Relaxed structures from a DFT study of gaseous TiF3; name: titanium trifluoride

They can include metastable forms and fragments. An ion may have rearranged or come apart. Learned potentials proposed many of the starting structures.

The cation of TiF3 (3 F and 1 Ti atoms, charge +1, singlet), relaxed in ωB97X-D3(BJ):
4
pbc="F F F"
Ti 0.193 0.253 0.075
F 0.297 -0.783 1.406
F 0.852 -0.398 -1.339
F -1.342 0.928 -0.141

The anion of TiF3 (3 F and 1 Ti atoms, charge -1, singlet), relaxed in ωB97X-D3(BJ):
4
pbc="F F F"
Ti -0.015 -0.004 0.013
F -0.347 0.876 -1.586
F -1.315 -0.144 1.322
F 1.677 -0.728 0.251
